Relaxed surfaces of YMg4Rh (Pmma)

Miller indices refer to the conventional cell with roughly a = 8.7 Å, b = 4.2 Å, c = 7.3 Å. A slab's termination, or an adsorbate's site, needn't be the most stable one. Unless it was free, the lattice is the bulk crystal's, which may come from another functional.

A (101) slab (64 Mg, 16 Rh and 16 Y atoms), relaxed in RPBE with the first 66 atoms held:
96
Lattice="8.6297 0 0 0 22.7487 0 0 0 26.5538" pbc="T T F"
Mg 0 19.777 6.383
Mg 4.315 19.777 6.383
Y 0 0.2 7.545
Y 4.315 0.2 7.545
Mg 2.157 6.552 7.483
Mg 6.472 6.552 7.483
Mg 2.157 17.728 7.545
Mg 6.472 17.728 7.545
Y 0 11.488 7.711
Y 4.315 11.488 7.711
Mg 2.157 2.906 7.798
Mg 6.472 2.906 7.798
Mg 2.157 14.138 7.946
Mg 6.472 14.138 7.946
Mg 2.157 20.564 8.512
Mg 6.472 20.564 8.512
Mg 2.157 9.195 8.647
Mg 6.472 9.195 8.647
Rh 0 18.904 8.902
Rh 4.315 18.904 8.902
Mg 0 4.916 8.985
Mg 4.315 4.916 8.985
Rh 0 7.633 9.005
Rh 4.315 7.633 9.005
Mg 0 16.183 9.119
Mg 4.315 16.183 9.119
Rh 0 2.201 9.296
Rh 4.315 2.201 9.296
Rh 0 13.467 9.461
Rh 4.315 13.467 9.461
Mg 2.157 0.537 9.996
Mg 6.472 0.537 9.996
Mg 2.157 11.859 10.167
Mg 6.472 11.859 10.167
Mg 2.157 6.745 10.528
Mg 6.472 6.745 10.528
Mg 2.157 18.109 10.539
Mg 6.472 18.109 10.539
Mg 2.157 3.502 10.745
Mg 6.472 3.502 10.745
Mg 2.157 14.832 10.894
Mg 6.472 14.832 10.894
Y 0 20.708 11.107
Y 4.315 20.708 11.107
Y 0 9.304 11.234
Y 4.315 9.304 11.234
Mg 0 1.622 11.938
Mg 4.315 1.622 11.938
Mg 0 12.962 12.116
Mg 4.315 12.962 12.116
Y 0 5.28 12.82
Y 4.315 5.28 12.82
Y 0 16.624 12.946
Y 4.315 16.624 12.946
Mg 2.157 22.5 13.16
Mg 6.472 22.5 13.16
Mg 2.157 11.082 13.308
Mg 6.472 11.082 13.308
Mg 2.157 7.839 13.526
Mg 6.472 7.839 13.526
Mg 2.157 19.223 13.515
Mg 6.472 19.223 13.515
Mg 2.157 2.725 13.887
Mg 6.472 2.725 13.887
Mg 2.157 14.047 14.058
Mg 6.472 14.047 14.058
Rh 4.319 1.129 14.586
Rh 8.626 1.129 14.586
Rh 0 12.38 14.756
Rh 4.315 12.38 14.756
Mg -0.001 21.161 14.937
Mg 4.315 21.161 14.937
Rh 0.001 6.958 15.054
Rh 4.314 6.958 15.054
Mg 4.319 9.67 15.082
Mg 8.626 9.67 15.082
Rh 0 18.443 15.162
Rh 4.314 18.443 15.162
Mg 2.157 5.397 15.405
Mg 6.472 5.393 15.395
Mg 2.157 16.781 15.543
Mg 6.472 16.778 15.54
Mg 2.157 0.464 16.094
Mg 6.472 0.467 16.111
Y 0.001 3.11 16.337
Y 4.314 3.11 16.337
Mg 2.157 11.694 16.257
Mg 6.472 11.7 16.258
Y 0.002 14.401 16.504
Y 4.313 14.401 16.504
Mg 2.157 19.621 16.51
Mg 6.472 19.614 16.514
Mg 2.157 8.032 16.58
Mg 6.472 8.014 16.582
Mg 4.317 17.562 17.677
Mg 8.627 17.562 17.677

A (101) slab with H added as an adsorbate (1 H, 64 Mg, 16 Rh and 16 Y atoms), relaxed in RPBE with the first 66 atoms held:
97
Lattice="8.6297 0 0 0 22.7487 0 0 0 26.5538" pbc="T T F"
Mg 0 19.777 6.383
Mg 4.315 19.777 6.383
Y 0 0.2 7.545
Y 4.315 0.2 7.545
Mg 2.157 6.552 7.483
Mg 6.472 6.552 7.483
Mg 2.157 17.728 7.545
Mg 6.472 17.728 7.545
Y 0 11.488 7.711
Y 4.315 11.488 7.711
Mg 2.157 2.906 7.798
Mg 6.472 2.906 7.798
Mg 2.157 14.138 7.946
Mg 6.472 14.138 7.946
Mg 2.157 20.564 8.512
Mg 6.472 20.564 8.512
Mg 2.157 9.195 8.647
Mg 6.472 9.195 8.647
Rh 0 18.904 8.902
Rh 4.315 18.904 8.902
Mg 0 4.916 8.985
Mg 4.315 4.916 8.985
Rh 0 7.633 9.005
Rh 4.315 7.633 9.005
Mg 0 16.183 9.119
Mg 4.315 16.183 9.119
Rh 0 2.201 9.296
Rh 4.315 2.201 9.296
Rh 0 13.467 9.461
Rh 4.315 13.467 9.461
Mg 2.157 0.537 9.996
Mg 6.472 0.537 9.996
Mg 2.157 11.859 10.167
Mg 6.472 11.859 10.167
Mg 2.157 6.745 10.528
Mg 6.472 6.745 10.528
Mg 2.157 18.109 10.539
Mg 6.472 18.109 10.539
Mg 2.157 3.502 10.745
Mg 6.472 3.502 10.745
Mg 2.157 14.832 10.894
Mg 6.472 14.832 10.894
Y 0 20.708 11.107
Y 4.315 20.708 11.107
Y 0 9.304 11.234
Y 4.315 9.304 11.234
Mg 0 1.622 11.938
Mg 4.315 1.622 11.938
Mg 0 12.962 12.116
Mg 4.315 12.962 12.116
Y 0 5.28 12.82
Y 4.315 5.28 12.82
Y 0 16.624 12.946
Y 4.315 16.624 12.946
Mg 2.157 22.5 13.16
Mg 6.472 22.5 13.16
Mg 2.157 11.082 13.308
Mg 6.472 11.082 13.308
Mg 2.157 7.839 13.526
Mg 6.472 7.839 13.526
Mg 2.157 19.223 13.515
Mg 6.472 19.223 13.515
Mg 2.157 2.725 13.887
Mg 6.472 2.725 13.887
Mg 2.157 14.047 14.058
Mg 6.472 14.047 14.058
Rh 0.026 1.12 14.588
Rh 4.29 1.12 14.588
Rh 0.001 12.388 14.754
Rh 4.314 12.388 14.754
Mg 4.335 21.163 14.943
Mg 8.61 21.163 14.943
Rh -0.001 6.964 15.049
Rh 4.316 6.963 15.049
Mg 4.323 9.677 15.071
Mg 8.622 9.677 15.071
Rh 4.316 18.443 15.152
Rh 8.629 18.443 15.152
Mg 6.473 5.395 15.409
Mg 2.157 5.421 15.462
Mg 2.157 16.78 15.541
Mg 6.472 16.774 15.539
Mg 2.158 0.387 16.095
Mg 6.472 0.538 16.105
Y 0.082 3.181 16.326
Y 4.232 3.182 16.326
Mg 2.158 11.686 16.255
Mg 6.472 11.696 16.254
Y 0.003 14.401 16.505
Y 4.312 14.401 16.504
Mg 2.158 19.622 16.503
Mg 6.472 19.603 16.516
Mg 6.472 8.039 16.57
Mg 2.158 8.075 16.566
H 2.157 3.88 16.916
Mg 0.001 17.56 17.673
Mg 4.314 17.56 17.673

A (101) slab with H added as an adsorbate (1 H, 64 Mg, 16 Rh and 16 Y atoms), relaxed in RPBE with the first 66 atoms held:
97
Lattice="8.6297 0 0 0 22.7487 0 0 0 26.5538" pbc="T T F"
Mg 0 19.777 6.383
Mg 4.315 19.777 6.383
Y 0 0.2 7.545
Y 4.315 0.2 7.545
Mg 2.157 6.552 7.483
Mg 6.472 6.552 7.483
Mg 2.157 17.728 7.545
Mg 6.472 17.728 7.545
Y 0 11.488 7.711
Y 4.315 11.488 7.711
Mg 2.157 2.906 7.798
Mg 6.472 2.906 7.798
Mg 2.157 14.138 7.946
Mg 6.472 14.138 7.946
Mg 2.157 20.564 8.512
Mg 6.472 20.564 8.512
Mg 2.157 9.195 8.647
Mg 6.472 9.195 8.647
Rh 0 18.904 8.902
Rh 4.315 18.904 8.902
Mg 0 4.916 8.985
Mg 4.315 4.916 8.985
Rh 0 7.633 9.005
Rh 4.315 7.633 9.005
Mg 0 16.183 9.119
Mg 4.315 16.183 9.119
Rh 0 2.201 9.296
Rh 4.315 2.201 9.296
Rh 0 13.467 9.461
Rh 4.315 13.467 9.461
Mg 2.157 0.537 9.996
Mg 6.472 0.537 9.996
Mg 2.157 11.859 10.167
Mg 6.472 11.859 10.167
Mg 2.157 6.745 10.528
Mg 6.472 6.745 10.528
Mg 2.157 18.109 10.539
Mg 6.472 18.109 10.539
Mg 2.157 3.502 10.745
Mg 6.472 3.502 10.745
Mg 2.157 14.832 10.894
Mg 6.472 14.832 10.894
Y 0 20.708 11.107
Y 4.315 20.708 11.107
Y 0 9.304 11.234
Y 4.315 9.304 11.234
Mg 0 1.622 11.938
Mg 4.315 1.622 11.938
Mg 0 12.962 12.116
Mg 4.315 12.962 12.116
Y 0 5.28 12.82
Y 4.315 5.28 12.82
Y 0 16.624 12.946
Y 4.315 16.624 12.946
Mg 2.157 22.5 13.16
Mg 6.472 22.5 13.16
Mg 2.157 11.082 13.308
Mg 6.472 11.082 13.308
Mg 2.157 7.839 13.526
Mg 6.472 7.839 13.526
Mg 2.157 19.223 13.515
Mg 6.472 19.223 13.515
Mg 2.157 2.725 13.887
Mg 6.472 2.725 13.887
Mg 2.157 14.047 14.058
Mg 6.472 14.047 14.058
Rh 0.026 1.109 14.572
Rh 4.29 1.108 14.571
Rh 0 12.379 14.757
Rh 4.314 12.379 14.757
Mg 4.324 21.167 14.951
Mg 8.62 21.167 14.952
Rh 4.332 6.951 15.053
Rh 8.612 6.952 15.055
Mg 0.002 9.667 15.074
Mg 4.313 9.667 15.073
Rh 0.001 18.445 15.155
Rh 4.314 18.444 15.156
Mg 2.157 5.421 15.379
Mg 6.472 5.344 15.476
Mg 2.157 16.78 15.541
Mg 6.473 16.776 15.537
Mg 2.157 0.435 16.131
Mg 6.473 0.528 16.087
Mg 2.157 11.685 16.257
Mg 6.472 11.692 16.256
Y 0.159 3.034 16.391
Y 4.156 3.031 16.393
Y 0.002 14.4 16.502
Y 4.313 14.4 16.502
Mg 2.158 19.621 16.514
Mg 6.472 19.606 16.513
Mg 2.158 8.033 16.575
Mg 6.471 8.03 16.577
H 2.156 2.268 17.334
Mg 4.316 17.561 17.675
Mg 8.628 17.562 17.676

A (101) slab with H added as an adsorbate (1 H, 64 Mg, 16 Rh and 16 Y atoms), relaxed in RPBE with the first 66 atoms held:
97
Lattice="8.6297 0 0 0 22.7487 0 0 0 26.5538" pbc="T T F"
Mg 0 19.777 6.383
Mg 4.315 19.777 6.383
Y 0 0.2 7.545
Y 4.315 0.2 7.545
Mg 2.157 6.552 7.483
Mg 6.472 6.552 7.483
Mg 2.157 17.728 7.545
Mg 6.472 17.728 7.545
Y 0 11.488 7.711
Y 4.315 11.488 7.711
Mg 2.157 2.906 7.798
Mg 6.472 2.906 7.798
Mg 2.157 14.138 7.946
Mg 6.472 14.138 7.946
Mg 2.157 20.564 8.512
Mg 6.472 20.564 8.512
Mg 2.157 9.195 8.647
Mg 6.472 9.195 8.647
Rh 0 18.904 8.902
Rh 4.315 18.904 8.902
Mg 0 4.916 8.985
Mg 4.315 4.916 8.985
Rh 0 7.633 9.005
Rh 4.315 7.633 9.005
Mg 0 16.183 9.119
Mg 4.315 16.183 9.119
Rh 0 2.201 9.296
Rh 4.315 2.201 9.296
Rh 0 13.467 9.461
Rh 4.315 13.467 9.461
Mg 2.157 0.537 9.996
Mg 6.472 0.537 9.996
Mg 2.157 11.859 10.167
Mg 6.472 11.859 10.167
Mg 2.157 6.745 10.528
Mg 6.472 6.745 10.528
Mg 2.157 18.109 10.539
Mg 6.472 18.109 10.539
Mg 2.157 3.502 10.745
Mg 6.472 3.502 10.745
Mg 2.157 14.832 10.894
Mg 6.472 14.832 10.894
Y 0 20.708 11.107
Y 4.315 20.708 11.107
Y 0 9.304 11.234
Y 4.315 9.304 11.234
Mg 0 1.622 11.938
Mg 4.315 1.622 11.938
Mg 0 12.962 12.116
Mg 4.315 12.962 12.116
Y 0 5.28 12.82
Y 4.315 5.28 12.82
Y 0 16.624 12.946
Y 4.315 16.624 12.946
Mg 2.157 22.5 13.16
Mg 6.472 22.5 13.16
Mg 2.157 11.082 13.308
Mg 6.472 11.082 13.308
Mg 2.157 7.839 13.526
Mg 6.472 7.839 13.526
Mg 2.157 19.223 13.515
Mg 6.472 19.223 13.515
Mg 2.157 2.725 13.887
Mg 6.472 2.725 13.887
Mg 2.157 14.047 14.058
Mg 6.472 14.047 14.058
Rh 0 1.125 14.576
Rh 4.315 1.104 14.586
Rh 0 12.366 14.75
Rh 4.315 12.408 14.755
Mg 0 21.155 14.921
Mg 4.315 21.155 14.947
Rh 4.315 7.009 15.043
Mg 4.315 9.709 15.04
Mg 0 9.642 15.099
Rh 0 6.848 15.178
Rh 0 18.438 15.15
Rh 4.315 18.437 15.154
Mg 2.242 5.386 15.421
Mg 6.388 5.386 15.42
Mg 2.158 16.778 15.54
Mg 6.472 16.778 15.54
Mg 2.129 0.442 16.104
Mg 6.501 0.442 16.104
Y 0 3.155 16.305
H 0.007 5.606 16.317
Mg 2.159 11.694 16.251
Mg 6.47 11.694 16.251
Y 4.315 3.02 16.373
Y 0 14.398 16.494
Y 4.315 14.413 16.51
Mg 2.15 19.616 16.51
Mg 6.48 19.616 16.51
Mg 2.22 8.068 16.567
Mg 6.41 8.068 16.568
Mg 0 17.556 17.674
Mg 4.315 17.574 17.677

A (211) slab (32 Mg, 8 Rh and 8 Y atoms), relaxed in r2SCAN+rVV10 with the first 22 atoms held:
48
Lattice="8.4757 0 0 -4.2002 11.1695 0 0 0 25.3975" pbc="T T F"
Rh 1.38 10.527 10.533
Y 0.461 4.476 11.066
Mg 0.856 7.929 11.124
Mg -1.336 9.944 11.198
Mg 4.2 1.465 11.315
Mg -2.138 7.05 11.315
Mg 5.536 4.155 11.431
Mg 3.344 6.171 11.505
Y 3.739 9.624 11.564
Rh 2.82 3.573 12.096
Mg 1.207 1.391 12.211
Mg 0.856 10.282 13.186
Rh -0.758 8.101 13.301
Y 6.799 2.05 13.834
Mg -1.282 5.503 13.892
Mg 5.002 7.518 13.966
Mg 4.2 4.624 14.083
Mg -2.138 10.209 14.083
Mg 3.398 1.729 14.199
Mg 1.207 3.745 14.273
Y 1.601 7.198 14.332
Rh 0.683 1.147 14.864
Mg 0.749 3.982 7.708
Rh 7.762 1.878 8.144
Mg 6.192 4.003 8.331
Mg 5.051 1.215 8.41
Mg 3.044 10.425 8.378
Y 2.641 6.957 8.493
Mg 0.038 9.449 8.494
Mg -0.853 6.562 8.564
Mg -2.984 8.619 8.722
Y 1.524 0.983 8.967
Mg 3.356 3.835 9.4
Rh 4.947 6.073 9.389
Mg 7.129 1.575 10.572
Mg 3.409 10.099 14.825
Rh 5.591 5.601 16.008
Mg -1.294 7.839 15.998
Y 0.539 10.691 16.431
Mg 5.046 3.055 16.676
Mg 2.915 5.112 16.834
Mg 2.025 2.225 16.903
Y -0.579 4.717 16.904
Mg 7.494 1.248 17.019
Mg -2.989 10.459 16.987
Mg 4.346 7.671 17.066
Rh 2.776 9.796 17.253
Mg 1.314 7.691 17.69

A (110) slab (48 Mg, 12 Rh and 12 Y atoms), relaxed in r2SCAN+rVV10:
72
Lattice="9.417 0 0 0 14.6586 0 0 0 26.6909" pbc="T T F"
Mg 0.921 6.984 7.823
Y 7.191 2.182 7.947
Mg 0.057 14.328 7.991
Mg 2.087 2.236 8.285
Mg 2.194 9.579 8.479
Mg 7.508 7.244 8.58
Mg 3.219 5.038 8.818
Mg 2.912 12.496 8.825
Rh 7.169 0.032 9.249
Mg 4.632 0.413 9.383
Mg 4.584 7.661 9.466
Rh 9.334 1.765 9.599
Rh 9.387 8.8 9.619
Y 9.311 11.527 9.735
Y 0.075 4.378 9.835
Mg 5.975 12.435 10.061
Mg 6.062 5.013 10.219
Mg 1.815 0.074 10.44
Mg 1.869 7.328 10.609
Mg 6.932 9.476 10.606
Mg 7.01 2.211 11.003
Rh 3.681 13.068 11.278
Y 3.575 2.995 11.397
Rh 3.675 5.64 11.38
Y 3.649 10.35 11.447
Mg 8.404 6.992 11.512
Mg 8.468 14.355 11.498
Mg 0.404 9.5 12.249
Mg 5.611 14.626 12.244
Mg 0.393 2.217 12.28
Mg 5.513 7.272 12.306
Mg 1.338 12.428 12.649
Mg 1.349 5.134 12.78
Rh 7.402 8.87 13.205
Y 7.391 11.632 13.19
Mg 2.731 0.304 13.26
Mg 2.736 7.634 13.431
Rh 7.482 1.541 13.486
Y 7.493 4.302 13.501
Mg 4.118 12.464 13.911
Mg 4.129 5.099 14.042
Mg 5.063 2.171 14.442
Mg 9.273 7.296 14.447
Mg 5.074 9.546 14.411
Mg 9.371 14.601 14.385
Y 1.819 3.021 15.244
Mg 6.416 7.026 15.193
Mg 6.48 14.321 15.179
Y 1.892 10.325 15.294
Rh 1.792 12.97 15.311
Rh 1.786 5.739 15.413
Mg 7.875 9.541 15.688
Mg 3.598 -0.001 16.082
Mg 7.952 2.146 16.085
Mg 3.652 7.403 16.251
Mg 8.822 12.343 16.472
Mg 8.909 5.106 16.63
Y 5.392 11.708 16.856
Y 5.574 4.198 16.956
Rh 5.497 1.471 17.072
Rh 5.55 9.095 17.092
Mg 0.884 0.332 17.225
Mg 0.835 7.742 17.308
Rh 7.715 7.361 17.442
Mg 2.555 5.167 17.866
Mg 2.248 12.367 17.873
Mg 7.377 14.574 18.11
Mg 3.274 2.249 18.212
Mg 3.38 9.565 18.406
Mg 5.41 6.998 18.7
Y 7.693 9.512 18.743
Mg 4.546 14.313 18.868

A (201) slab (24 Mg, 6 Rh and 6 Y atoms), relaxed in r2SCAN+rVV10:
36
Lattice="4.2567 0 0 0 16.8948 0 0 0 26.7343" pbc="T T F"
Mg 2.128 13.988 7.681
Mg 2.128 16.888 8.062
Rh 0 15.335 8.81
Mg 2.128 10.505 9.115
Mg 0 4.256 9.491
Mg 0 12.75 9.569
Y 0 7.835 9.679
Y 0 0.489 10.503
Mg 2.128 14.885 10.483
Rh 0 10.288 10.716
Mg 2.128 2.899 11.222
Mg 2.128 5.886 11.172
Mg 2.128 11.961 11.676
Mg 2.128 8.977 11.843
Rh 0 4.562 12.115
Mg 2.128 16.881 12.953
Y 0 14.301 13.149
Mg 0 2.183 13.367
Mg 0 10.63 13.367
Y 0 6.959 13.585
Mg 2.128 4.379 13.781
Rh 0 16.699 14.619
Mg 2.128 12.284 14.891
Mg 2.128 9.299 15.059
Mg 2.128 1.466 15.512
Mg 2.128 15.374 15.563
Rh 0 10.972 16.018
Y 0 3.876 16.232
Mg 2.128 6.375 16.251
Y 0 13.425 17.055
Mg 0 0.109 17.244
Mg 0 8.51 17.166
Mg 2.128 10.755 17.62
Rh 0 5.925 17.924
Mg 2.128 4.372 18.672
Mg 2.128 7.272 19.053

A (111) slab (32 Mg, 8 Rh and 8 Y atoms), relaxed in r2SCAN+rVV10 with the first 19 atoms held:
48
Lattice="8.4757 0 0 2.1378 9.1712 0 0 0 28.6932" pbc="T T F"
Mg 1.207 0.112 11.916
Y 8.937 7.534 12.008
Mg 7.194 4.539 12.277
Mg 5.536 7.339 12.453
Rh 5.58 2.494 13.045
Mg 4.2 4.739 13.154
Rh 2.82 6.984 13.263
Mg 2.865 2.139 13.855
Mg 1.207 4.939 14.031
Y 7.939 1.944 14.3
Mg 5.056 0.195 14.393
Mg 4.2 8.586 14.84
Mg 9.682 7.806 15.287
Y 6.799 6.057 15.379
Mg 5.056 3.061 15.649
Mg 3.398 5.862 15.825
Rh 3.442 1.017 16.417
Mg 2.062 3.262 16.526
Rh 9.158 5.507 16.635
Mg 0.871 3.179 7.832
Mg 6.429 2.358 8.109
Mg 3.356 1.551 8.563
Y 2.663 9.106 8.829
Mg 9.207 6.02 9.019
Mg 7.63 8.742 9.009
Mg 6.194 6.154 9.45
Rh 7.758 3.951 9.71
Rh 4.978 8.485 9.94
Mg 5.007 3.603 10.459
Mg 3.354 6.403 10.635
Y 1.584 3.379 11
Mg 7.181 1.649 11.053
Mg 4.224 0.887 11.474
Mg 0.703 0.674 17.242
Mg 7.573 3.437 17.381
Mg 5.05 7.875 17.643
Y 5.762 0.486 17.752
Mg 2.109 7.025 18.195
Y 4.727 4.557 18.671
Mg 7.552 6.358 18.66
Mg 2.876 1.633 19.079
Mg 1.177 4.435 19.328
Rh 3.412 8.712 19.629
Rh 6.923 3.991 19.821
Mg 8.447 1.792 20.132
Mg 9.41 8.198 20.625
Mg 5.477 1.995 20.744
Y 5.549 7.959 20.735

A (100) slab (32 Mg, 8 Rh and 8 Y atoms), relaxed in r2SCAN+rVV10:
48
Lattice="4.2567 0 0 0 14.6586 0 0 0 32.1001" pbc="T T F"
Mg 0 0.235 7.698
Mg 2.128 12.414 8.244
Mg 2.128 4.84 8.273
Mg 2.128 7.557 9.487
Rh 0 13.106 9.594
Mg 2.128 0.39 9.747
Rh 0 5.637 9.713
Y 0 10.394 10.007
Y 0 2.979 10.069
Mg 2.128 5.138 11.338
Mg 2.128 12.508 11.307
Mg 0 7.342 11.74
Mg 0 14.634 11.848
Mg 2.128 9.56 12.378
Mg 2.128 2.192 12.46
Mg 2.128 7.04 13.917
Rh 0 8.922 13.862
Y 0 11.662 13.944
Rh 0 1.58 13.986
Y 0 4.322 13.968
Mg 2.128 14.332 13.977
Mg 2.128 2.209 15.544
Mg 2.128 9.568 15.493
Mg 0 7.362 16.017
Mg 0 14.626 16.083
Mg 2.128 5.121 16.556
Mg 2.128 12.42 16.607
Y 0 3.007 18.132
Rh 0 5.75 18.114
Mg 2.128 7.656 18.123
Mg 2.128 0.29 18.183
Y 0 10.326 18.157
Rh 0 13.066 18.238
Mg 2.128 5.137 19.64
Mg 2.128 12.428 19.722
Mg 0 7.353 20.252
Mg 0 14.646 20.36
Mg 2.128 2.192 20.762
Mg 2.128 9.48 20.793
Y 0 4.35 22.031
Y 0 11.594 22.093
Rh 0 1.692 22.387
Mg 2.128 6.939 22.353
Rh 0 8.881 22.506
Mg 2.128 14.431 22.613
Mg 2.128 2.489 23.827
Mg 2.128 9.574 23.856
Mg 0 7.094 24.403

A (311) slab (40 Mg, 10 Rh and 10 Y atoms), relaxed in r2SCAN+rVV10 with the first 22 atoms held:
60
Lattice="8.4757 0 0 -2.0624 13.8745 0 0 0 26.086" pbc="T T F"
Mg 7.14 2.473 11.099
Y 3.739 2.086 11.394
Mg 0 5.086 11.75
Y 4.737 8.085 12.107
Mg 1.336 7.699 12.401
Mg 5.482 4.835 12.614
Rh 7.718 0.247 12.793
Rh 7.096 6.995 12.937
Mg -0.856 9.659 12.876
Mg 2.138 10.558 12.865
Mg 5.131 11.457 12.853
Mg 0.856 2.407 13.115
Mg 2.94 13.418 13.328
Y -0.461 13.031 13.622
Mg 6.338 2.156 13.979
Y 2.599 5.156 14.336
Mg 7.674 4.769 14.63
Mg 3.344 1.905 14.843
Rh 3.518 11.192 15.021
Mg 5.482 6.729 15.105
Mg 0 7.628 15.093
Mg 2.993 8.528 15.082
Mg 5.285 13.116 7.86
Y 2.533 0.139 7.98
Mg 1.206 10.794 8.205
Mg -0.05 2.403 8.326
Mg 5.472 1.618 8.372
Mg 3.056 3.489 8.391
Rh 2.697 12.955 8.634
Rh 3.631 6.078 8.668
Mg 5.092 8.267 8.671
Mg 0.848 5.368 8.829
Y 5.835 5.043 9.356
Mg 2.146 8.035 9.484
Mg 3.546 10.697 10.016
Y -1.555 11.127 10.107
Mg -0.814 7.809 10.325
Rh 1.361 3.129 10.44
Mg 0.814 0.516 10.686
Rh 0.823 9.943 10.664
Mg 4.26 13.521 10.661
Mg 1.293 12.606 10.806
Mg 2.935 5.302 11.006
Rh 4.947 4.079 15.257
Mg 5.104 13.324 15.421
Mg 0.811 10.471 15.566
Y 5.918 10.024 15.713
Mg 2.13 13.066 16.286
Y 0.494 2.179 16.401
Mg 5.477 1.854 16.925
Mg -0.828 12.833 17.123
Rh 2.703 1.152 17.168
Rh 1.421 8.262 17.249
Mg 3.259 3.752 17.341
Mg 0.828 5.623 17.344
Mg 6.326 4.765 17.397
Mg 3.119 10.338 17.5
Y 3.697 7.095 17.84
Mg 7.176 7.669 17.863
Mg 0.131 10.179 18.457

A (010) slab (24 Mg, 6 Rh and 6 Y atoms), relaxed in r2SCAN+rVV10 with the first 12 atoms held:
36
Lattice="7.3293 0 0 0 8.4001 0 0 0 25.9416" pbc="T T F"
Mg 5.104 0.535 11.907
Mg 0.309 2.1 11.907
Mg 5.104 3.665 11.907
Mg 2.226 4.735 11.907
Mg 7.021 6.3 11.907
Mg 2.226 7.865 11.907
Mg 0 0 14.035
Y 3.005 2.1 14.035
Rh 5.734 2.1 14.035
Mg 0 4.2 14.035
Rh 1.596 6.3 14.035
Y 4.324 6.3 14.035
Mg 5.1 0.483 7.736
Mg 0.402 2.1 7.669
Mg 5.1 3.717 7.736
Mg 2.229 4.683 7.736
Mg 6.927 6.3 7.669
Mg 2.229 7.917 7.736
Rh 5.747 2.1 9.69
Rh 1.582 6.3 9.69
Mg 0 0 9.796
Y 3.03 2.1 9.819
Mg 0 4.2 9.796
Y 4.299 6.3 9.819
Mg 5.133 0.475 16.127
Mg 5.133 3.725 16.127
Mg 2.197 4.675 16.127
Mg 2.197 7.925 16.127
Mg 0.311 2.1 16.218
Mg 7.018 6.3 16.218
Rh 5.701 2.1 18.094
Rh 1.629 6.3 18.094
Y 3.184 2.1 18.206
Y 4.146 6.3 18.206
Mg 0 0 18.538
Mg 0 4.2 18.538
